Relaxed structures: Cmcm CaSO4(010) on I4/mmm SrO2(001)

1 cell of CaSO4(010) on 4 of SrO2(001), with [001] along [100]; the film is strained by +1.7% and +1.3% in the plane and −0.5% along its normal. The learned potential PET-MAD placed the film on the substrate, for up to three pairs of terminations. DFT then relaxed up to 6 Å on each side of the interface, with the rest of the substrate held and the rest of the film rigid, and the same atoms of each slab alone.

The interface (12 Ca, 96 O, 12 S and 24 Sr atoms), relaxed in r2SCAN+rVV10:
144
Lattice="7.0633 0 0 0 7.0633 0 0 0 51.2" pbc="T T F"
O 3.528 3.525 6.501
O 7.059 3.525 6.501
O 3.528 7.056 6.501
O 7.059 7.056 6.501
Sr 1.762 1.759 7.3
Sr 5.294 1.759 7.3
Sr 1.762 5.291 7.3
Sr 5.294 5.291 7.3
O 3.528 3.525 8.009
O 7.06 3.525 8.009
O 3.528 7.057 8.009
O 7.06 7.057 8.009
O 1.756 1.771 9.853
O 5.288 1.771 9.853
O 1.756 5.303 9.853
O 5.288 5.303 9.853
Sr 3.527 0.001 10.604
Sr 7.059 0.001 10.604
Sr 3.527 3.532 10.604
Sr 7.059 3.532 10.604
O 1.766 1.766 11.344
O 5.298 1.766 11.344
O 1.766 5.298 11.344
O 5.298 5.298 11.344
O 0 0 13.166
O 3.532 0 13.166
O 0 3.532 13.166
O 3.532 3.532 13.166
Sr 1.766 1.766 13.915
Sr 5.298 1.766 13.915
Sr 1.766 5.298 13.915
Sr 5.298 5.298 13.915
O 0 0 14.664
O 3.532 0 14.664
O 0 3.532 14.664
O 3.532 3.532 14.664
O 1.766 1.766 16.487
O 5.298 1.766 16.487
O 1.766 5.298 16.487
O 5.298 5.298 16.487
Sr 0 0 17.236
Sr 3.532 0 17.236
Sr 0 3.532 17.236
Sr 3.532 3.532 17.236
O 1.766 1.766 17.985
O 5.298 1.766 17.985
O 1.766 5.298 17.985
O 5.298 5.298 17.985
O 0 0 19.807
O 3.532 0 19.807
O 0 3.532 19.807
O 3.532 3.532 19.807
Sr 1.772 1.766 20.537
Sr 5.289 1.766 20.562
Sr 1.762 5.297 20.554
Sr 5.301 5.298 20.56
O 3.529 0.009 21.297
O 7.062 0.042 21.295
O 0 3.491 21.295
O 3.528 3.524 21.297
O 1.696 5.305 23.021
O 5.34 5.301 23.134
O 5.269 1.77 23.156
O 1.847 1.771 23.286
Sr 7.059 0.021 23.833
Sr 7.059 3.516 23.842
Sr 3.539 3.589 23.863
Sr 3.538 7.015 23.865
O 1.683 5.3 24.509
O 5.361 5.302 24.636
O 5.25 1.77 24.66
O 1.8 1.77 24.792
O 3.192 6.546 26.449
O 3.19 4.075 26.451
Ca 2.944 1.78 27.162
S 3.142 5.311 27.248
O 0.613 1.822 27.4
O 5.267 1.774 27.533
O 1.895 5.316 28.072
O 4.294 5.311 28.197
S 6.512 1.792 28.302
Ca 6.615 5.315 28.569
O 6.59 0.589 29.193
O 6.542 2.983 29.215
O 2.995 0.589 29.434
O 2.985 2.979 29.433
S 3.012 1.785 30.303
Ca 3.06 5.316 30.29
O 0.714 5.256 30.619
O 5.41 5.387 30.619
O 1.847 1.778 31.221
O 4.216 1.793 31.17
Ca 6.568 1.788 31.462
S 6.591 5.321 31.51
O 6.504 4.126 32.367
O 6.673 6.516 32.367
O 2.969 4.125 32.532
O 3.146 6.515 32.528
Ca 3.056 1.787 33.377
S 3.057 5.322 33.397
O 0.713 1.702 33.697
O 5.4 1.876 33.697
O 4.245 5.239 34.275
O 1.869 5.406 34.274
S 6.589 1.789 34.574
Ca 6.589 5.32 34.594
O 6.504 0.594 35.441
O 6.673 2.984 35.441
O 2.969 0.593 35.606
O 3.146 2.983 35.602
S 3.057 1.79 36.471
Ca 3.056 5.319 36.451
O 0.713 5.233 36.771
O 5.4 5.408 36.771
O 4.245 1.707 37.349
O 1.869 1.874 37.348
S 6.589 5.321 37.648
Ca 6.589 1.789 37.668
O 6.504 4.126 38.515
O 6.673 6.516 38.515
O 2.969 4.125 38.68
O 3.146 6.515 38.676
S 3.057 5.321 39.536
Ca 3.057 1.788 39.586
O 0.713 1.799 39.843
O 5.403 1.777 39.845
O 4.241 5.254 40.428
O 1.873 5.392 40.426
S 6.59 1.787 40.729
Ca 6.588 5.319 40.794
O 6.597 0.595 41.603
O 6.585 2.98 41.604
O 3.077 0.59 41.88
O 3.043 2.979 41.869
Ca 3.056 5.315 42.492
S 3.059 1.788 42.779
O 0.726 5.318 42.943
O 5.387 5.319 42.943
O 1.851 1.776 43.617
O 4.265 1.81 43.619
Ca 6.591 1.785 43.784
S 6.588 5.317 43.851
O 6.589 4.085 44.646
O 6.588 6.547 44.65

The strained slab of Cmcm CaSO4(010) alone (12 Ca, 48 O and 12 S atoms), relaxed in r2SCAN+rVV10:
72
Lattice="7.0633 0 0 0 7.0633 0 0 0 32" pbc="T T F"
O 3.051 4.092 6.877
O 3.05 6.555 6.873
Ca 3.052 1.792 7.74
S 3.05 5.324 7.671
O 0.727 1.815 7.904
O 5.376 1.783 7.906
O 1.849 5.326 8.579
O 4.251 5.326 8.58
S 6.584 1.794 8.744
Ca 6.581 5.323 9.031
O 6.601 0.597 9.644
O 6.569 2.986 9.652
O 3.06 0.602 9.92
O 3.045 2.987 9.918
Ca 3.051 5.326 10.729
S 3.052 1.795 10.794
O 0.704 5.264 11.095
O 5.398 5.395 11.096
O 1.864 1.784 11.678
O 4.238 1.808 11.679
Ca 6.582 1.796 11.938
S 6.583 5.329 11.986
O 6.498 4.135 12.845
O 6.667 6.525 12.844
O 2.964 4.133 13.01
O 3.141 6.524 13.006
Ca 3.051 1.796 13.854
S 3.052 5.33 13.875
O 0.708 1.71 14.174
O 5.395 1.885 14.174
O 4.239 5.247 14.752
O 1.863 5.415 14.752
S 6.583 1.798 15.052
Ca 6.583 5.329 15.071
O 6.498 0.603 15.919
O 6.667 2.993 15.918
O 2.964 0.601 16.084
O 3.141 2.992 16.08
S 3.052 1.798 16.949
Ca 3.051 5.327 16.929
O 0.708 5.242 17.248
O 5.395 5.416 17.248
O 4.239 1.715 17.826
O 1.863 1.883 17.826
Ca 6.583 1.797 18.145
S 6.583 5.329 18.126
O 6.498 4.135 18.993
O 6.667 6.525 18.993
O 2.964 4.133 19.158
O 3.141 6.524 19.154
S 3.052 5.33 20.014
Ca 3.052 1.796 20.063
O 0.707 1.808 20.321
O 5.397 1.785 20.322
O 4.235 5.262 20.905
O 1.867 5.401 20.904
S 6.585 1.796 21.206
Ca 6.583 5.328 21.272
O 6.591 0.603 22.081
O 6.579 2.988 22.081
O 3.037 2.987 22.347
O 3.071 0.598 22.357
Ca 3.05 5.324 22.969
S 3.053 1.796 23.257
O 0.721 5.327 23.42
O 5.381 5.327 23.421
O 1.846 1.784 24.095
O 4.26 1.818 24.096
Ca 6.585 1.793 24.261
S 6.583 5.326 24.329
O 6.584 4.093 25.124
O 6.583 6.556 25.127
